Relaxed surfaces of SnS2 (R-3m)

Miller indices refer to the conventional cell with roughly a = 3.7 Å, c = 54.1 Å. A slab's termination, or an adsorbate's site, needn't be the most stable one. Unless it was free, the lattice is the bulk crystal's, which may come from another functional.

A (0001) slab (6 S and 3 Sn atoms), relaxed in r2SCAN+rVV10:
9
Lattice="3.6614 0 0 -1.8307 3.1708 0 0 0 29.1505" pbc="T T F"
S 0 0 7.14
Sn 0 2.114 8.604
S 1.831 1.057 10.068
S 0 2.114 13.111
Sn 0 0 14.575
S 1.831 1.057 16.04
S 0 2.114 19.083
Sn 1.831 1.057 20.547
S 0 0 22.011
